Relaxed structures: Cr(110) on YF3(111) (β-YF3 structure)

The metal film is strained to fit the substrate, and the learned potential PET-MAD placed it. DFT then relaxed the substrate's upper half and the film's two nearest planes, with the rest of the film rigid.

The substrate's slab alone (72 F and 24 Y atoms), relaxed in r2SCAN+rVV10:
96
Lattice="2.4516 7.7232 0 -12.9627 7.7232 0 0 0 27.9768" pbc="T T F"
F -8.694 6.795 5.5
F -0.987 6.795 5.5
F -11.909 9.052 5.818
F -4.202 9.052 5.818
F -0.97 3.662 6.091
F -3.184 5.338 6.112
F -6.226 11.386 6.091
F -8.44 13.062 6.112
Y -10.653 7.451 6.529
Y -2.945 7.451 6.529
F -8.822 8.984 6.56
F -1.115 8.984 6.56
F -5.092 3.462 6.693
F -10.348 11.185 6.693
Y -7.254 7.324 7.004
Y 0.453 7.324 7.004
Y -2.931 3.373 7.166
Y -8.186 11.096 7.166
F -1.231 1.601 7.388
F -5.026 6.955 7.369
F -6.487 9.325 7.388
F -10.282 14.678 7.369
Y 0.62 2.959 7.475
Y -4.636 10.682 7.475
F -6.847 5.274 7.773
F 0.86 5.274 7.773
F -9.194 6.739 8.098
F -1.487 6.739 8.098
F -10.951 8.944 8.188
F -3.244 8.944 8.188
F -1.248 3.982 8.595
F -6.503 11.705 8.595
F -3.597 4.926 8.676
F -8.853 12.649 8.676
F -3.288 2.166 9.217
F -6.89 7.483 9.17
F 0.817 7.483 9.17
F -8.543 9.89 9.217
F -5.745 3.548 9.325
F -11 11.271 9.325
Y -5.464 5.787 9.659
Y -10.72 13.51 9.659
F 0.08 1.859 9.787
F -5.176 9.582 9.787
F -11.321 7.111 9.885
F -3.614 7.111 9.885
Y -1.919 5.577 10.059
Y -7.174 13.301 10.059
Y -10.697 9.302 10.375
Y -2.99 9.302 10.375
F -7.43 5.317 10.629
F 0.277 5.317 10.629
F -8.992 7.761 10.596
F -1.285 7.761 10.596
Y -1.881 1.395 10.816
Y -7.136 9.118 10.816
F -1.584 3.598 11.156
F -6.84 11.321 11.156
F -4.062 4.945 11.255
F -5.725 7.387 11.298
F 1.982 7.387 11.298
F -9.317 12.669 11.255
F -9.019 9.959 11.784
F -1.312 9.959 11.784
F -11.381 10.891 11.873
F -3.674 10.891 11.873
F -9.351 5.907 12.283
F -1.644 5.907 12.283
F -11.125 8.141 12.361
F -3.418 8.141 12.361
F -0.513 1.879 12.712
F -5.769 9.602 12.712
Y -0.274 4.183 13.036
Y -5.529 11.906 13.036
F -6.135 5.537 13.073
F 1.573 5.537 13.073
F -7.583 7.918 13.118
F 0.124 7.918 13.118
Y -4.435 3.765 13.304
Y -9.691 11.488 13.304
Y -5.356 7.541 13.453
Y 2.351 7.541 13.453
F -2.274 3.677 13.788
F -7.53 11.401 13.788
F -3.791 5.881 13.887
Y -9.668 7.421 13.922
Y -1.961 7.421 13.922
F -9.046 13.605 13.887
F -9.432 9.53 14.356
F -1.725 9.53 14.356
F -11.64 11.208 14.4
F -3.933 11.208 14.4
F -8.424 5.815 14.663
F -0.717 5.815 14.663
F -11.624 8.066 14.961
F -3.917 8.066 14.961

The strained film alone (80 Cr atoms), relaxed in r2SCAN+rVV10:
80
Lattice="2.4516 7.7232 0 -12.9627 7.7232 0 0 0 27.9768" pbc="T T F"
Cr -0.564 2.148 16.902
Cr -3.402 2.921 16.902
Cr -1.37 4.465 16.902
Cr -4.208 5.237 16.902
Cr -7.045 6.01 16.902
Cr 0.662 6.01 16.902
Cr -9.883 6.782 16.902
Cr -2.176 6.782 16.902
Cr -5.013 7.554 16.902
Cr -7.851 8.327 16.902
Cr -0.144 8.327 16.902
Cr -10.689 9.099 16.902
Cr -2.982 9.099 16.902
Cr -5.819 9.871 16.902
Cr -8.657 10.644 16.902
Cr -11.495 11.416 16.902
Cr -3.788 11.416 16.902
Cr -6.625 12.188 16.902
Cr -9.463 12.961 16.902
Cr -10.269 15.278 16.902
Cr -1.983 2.534 19
Cr -4.821 3.306 19
Cr 0.049 4.079 19
Cr -2.789 4.851 19
Cr -5.627 5.623 19
Cr -8.464 6.395 19
Cr -0.757 6.395 19
Cr -11.302 7.168 19
Cr -3.595 7.168 19
Cr -6.433 7.94 19
Cr 1.274 7.94 19
Cr -9.27 8.712 19
Cr -1.563 8.712 19
Cr -12.108 9.485 19
Cr -4.401 9.485 19
Cr -7.239 10.257 19
Cr -10.076 11.029 19
Cr -5.207 11.802 19
Cr -8.045 12.574 19
Cr -10.882 13.346 19
Cr -0.564 2.147 21.105
Cr -3.402 2.92 21.105
Cr -1.37 4.464 21.105
Cr -4.208 5.237 21.105
Cr -7.046 6.009 21.105
Cr 0.661 6.009 21.105
Cr -9.883 6.781 21.105
Cr -2.176 6.781 21.105
Cr -5.014 7.554 21.105
Cr -7.852 8.326 21.105
Cr -0.144 8.326 21.105
Cr -10.689 9.098 21.105
Cr -2.982 9.098 21.105
Cr -5.82 9.871 21.105
Cr -8.658 10.643 21.105
Cr -11.495 11.415 21.105
Cr -3.788 11.415 21.105
Cr -6.626 12.188 21.105
Cr -9.464 12.96 21.105
Cr -10.27 15.277 21.105
Cr -1.983 2.534 23.187
Cr -4.821 3.306 23.187
Cr 0.049 4.078 23.187
Cr -2.789 4.851 23.187
Cr -5.627 5.623 23.187
Cr -8.465 6.395 23.187
Cr -0.757 6.395 23.187
Cr -11.302 7.168 23.187
Cr -3.595 7.167 23.187
Cr -6.433 7.94 23.187
Cr 1.274 7.94 23.187
Cr -9.27 8.712 23.187
Cr -1.563 8.712 23.187
Cr -12.108 9.484 23.187
Cr -4.401 9.484 23.187
Cr -7.239 10.257 23.187
Cr -10.076 11.029 23.187
Cr -5.207 11.801 23.187
Cr -8.045 12.574 23.187
Cr -10.882 13.346 23.187
